Relaxed structures: Co6ZnGaGe4

In Co6ZnGaGe4, every Ge atom was replaced by Si, Sn or Pb. Each began in the structure of Co6ZnGaGe4, and the atoms and the lattice relaxed within its symmetry.

Co6ZnGaGe4 (P6/mmm), spin-polarized, relaxed in PBEsol (our DFT code):
{"group": "P6/mmm", "cell": {"a": 4.961, "c": 7.562}, "sites": [["Co", "3f", 0, 0.5, 0], ["Co", "3g", 0, 0.5, 0.5], ["Ga", "1b", 0, 0, 0.5], ["Ge", "4h", "1/3", "2/3", 0.25], ["Zn", "1a", 0, 0, 0]]}

Co6ZnGaGe4 (P6/mmm), spin-polarized, relaxed in r2SCAN (our DFT code) (doubtful):
{"group": "P6/mmm", "cell": {"a": 4.972, "c": 7.63}, "sites": [["Co", "3f", 0, 0.5, 0], ["Co", "3g", 0, 0.5, 0.5], ["Ga", "1b", 0, 0, 0.5], ["Ge", "4h", "1/3", "2/3", 0.2501], ["Zn", "1a", 0, 0, 0]]}

Co6ZnGaGe4 (P6/mmm), spin-polarized, relaxed in HSE06 (our DFT code) (doubtful):
{"group": "P6/mmm", "cell": {"a": 5.042, "c": 7.5}, "sites": [["Co", "3f", 0, 0.5, 0], ["Co", "3g", 0, 0.5, 0.5], ["Ga", "1b", 0, 0, 0.5], ["Ge", "4h", "1/3", "2/3", 0.2562], ["Zn", "1a", 0, 0, 0]]}

Co6ZnGaSi4 (P6/mmm), spin-polarized, relaxed in r2SCAN (our DFT code) (doubtful):
{"group": "P6/mmm", "cell": {"a": 4.903, "c": 7.324}, "sites": [["Co", "3f", 0, 0.5, 0], ["Co", "3g", 0, 0.5, 0.5], ["Ga", "1b", 0, 0, 0.5], ["Si", "4h", "1/3", "2/3", 0.25], ["Zn", "1a", 0, 0, 0]]}

Co6ZnGaSi4 (P6/mmm), spin-polarized, relaxed in HSE06 (our DFT code) (doubtful):
{"group": "P6/mmm", "cell": {"a": 4.967, "c": 7.174}, "sites": [["Co", "3f", 0, 0.5, 0], ["Co", "3g", 0, 0.5, 0.5], ["Ga", "1b", 0, 0, 0.5], ["Si", "4h", "1/3", "2/3", 0.256], ["Zn", "1a", 0, 0, 0]]}

Co6ZnGaSi4 (P6/mmm), spin-polarized, relaxed in HSE12s (our DFT code) (doubtful):
{"group": "P6/mmm", "cell": {"a": 5.297, "c": 7.367}, "sites": [["Co", "3f", 0, 0.5, 0], ["Co", "3g", 0, 0.5, 0.5], ["Ga", "1b", 0, 0, 0.5], ["Si", "4h", "1/3", "2/3", 0.2466], ["Zn", "1a", 0, 0, 0]]}

Co6ZnGaSn4 (P6/mmm), spin-polarized, relaxed in GAM (VASP) (doubtful):
{"group": "P6/mmm", "cell": {"a": 5.175, "c": 8.776}, "sites": [["Co", "3f", 0, 0.5, 0], ["Co", "3g", 0, 0.5, 0.5], ["Ga", "1b", 0, 0, 0.5], ["Sn", "4h", "1/3", "2/3", 0.2502], ["Zn", "1a", 0, 0, 0]]}

Co6ZnGaSn4 (P6/mmm), spin-polarized, relaxed in r2SCAN (our DFT code) (doubtful):
{"group": "P6/mmm", "cell": {"a": 5.1, "c": 8.755}, "sites": [["Co", "3f", 0, 0.5, 0], ["Co", "3g", 0, 0.5, 0.5], ["Ga", "1b", 0, 0, 0.5], ["Sn", "4h", "1/3", "2/3", 0.2552], ["Zn", "1a", 0, 0, 0]]}

Co6ZnGaSn4 (P6/mmm), spin-polarized, relaxed in HSE06 (our DFT code) (doubtful):
{"group": "P6/mmm", "cell": {"a": 5.189, "c": 8.857}, "sites": [["Co", "3f", 0, 0.5, 0], ["Co", "3g", 0, 0.5, 0.5], ["Ga", "1b", 0, 0, 0.5], ["Sn", "4h", "1/3", "2/3", 0.2495], ["Zn", "1a", 0, 0, 0]]}

Co6ZnGaSn4 (P6/mmm), spin-polarized, relaxed in HSE12s (our DFT code) (doubtful):
{"group": "P6/mmm", "cell": {"a": 5.364, "c": 8.995}, "sites": [["Co", "3f", 0, 0.5, 0], ["Co", "3g", 0, 0.5, 0.5], ["Ga", "1b", 0, 0, 0.5], ["Sn", "4h", "1/3", "2/3", 0.2503], ["Zn", "1a", 0, 0, 0]]}

Co6ZnGaPb4 (P6/mmm), spin-polarized, relaxed in GAM (VASP) (doubtful):
{"group": "P6/mmm", "cell": {"a": 5.289, "c": 9.4}, "sites": [["Co", "3f", 0, 0.5, 0], ["Co", "3g", 0, 0.5, 0.5], ["Ga", "1b", 0, 0, 0.5], ["Pb", "4h", "1/3", "2/3", 0.2498], ["Zn", "1a", 0, 0, 0]]}

Co6ZnGaSn4 (P6/mmm), held on the lattice of Co6ZnGaGe4, spin-polarized, relaxed in PBEsol (our DFT code):
{"group": "P6/mmm", "cell": {"a": 4.961, "c": 7.562}, "sites": [["Co", "3f", 0, 0.5, 0], ["Co", "3g", 0, 0.5, 0.5], ["Ga", "1b", 0, 0, 0.5], ["Sn", "4h", "1/3", "2/3", 0.25], ["Zn", "1a", 0, 0, 0]]}

Co6ZnGaSn4 (P6/mmm), held on the lattice of Co6ZnGaGe4, spin-polarized, relaxed in GAM (VASP) (doubtful):
{"group": "P6/mmm", "cell": {"a": 5.014, "c": 7.758}, "sites": [["Co", "3f", 0, 0.5, 0], ["Co", "3g", 0, 0.5, 0.5], ["Ga", "1b", 0, 0, 0.5], ["Sn", "4h", "1/3", "2/3", 0.2506], ["Zn", "1a", 0, 0, 0]]}

Co6ZnGaSn4 (P6/mmm), held on the lattice of Co6ZnGaGe4, spin-polarized, relaxed in r2SCAN (our DFT code) (doubtful):
{"group": "P6/mmm", "cell": {"a": 4.972, "c": 7.629}, "sites": [["Co", "3f", 0, 0.5, 0], ["Co", "3g", 0, 0.5, 0.5], ["Ga", "1b", 0, 0, 0.5], ["Sn", "4h", "1/3", "2/3", 0.2498], ["Zn", "1a", 0, 0, 0]]}

Co6ZnGaSn4 (P6/mmm), held on the lattice of Co6ZnGaGe4, spin-polarized, relaxed in HSE06 (our DFT code) (doubtful):
{"group": "P6/mmm", "cell": {"a": 5.042, "c": 7.501}, "sites": [["Co", "3f", 0, 0.5, 0], ["Co", "3g", 0, 0.5, 0.5], ["Ga", "1b", 0, 0, 0.5], ["Sn", "4h", "1/3", "2/3", 0.2531], ["Zn", "1a", 0, 0, 0]]}

Co6ZnGaSn4 (P6/mmm), held on the lattice of Co6ZnGaGe4, spin-polarized, relaxed in HSE12s (our DFT code) (doubtful):
{"group": "P6/mmm", "cell": {"a": 5.406, "c": 7.847}, "sites": [["Co", "3f", 0, 0.5, 0], ["Co", "3g", 0, 0.5, 0.5], ["Ga", "1b", 0, 0, 0.5], ["Sn", "4h", "1/3", "2/3", 0.2487], ["Zn", "1a", 0, 0, 0]]}
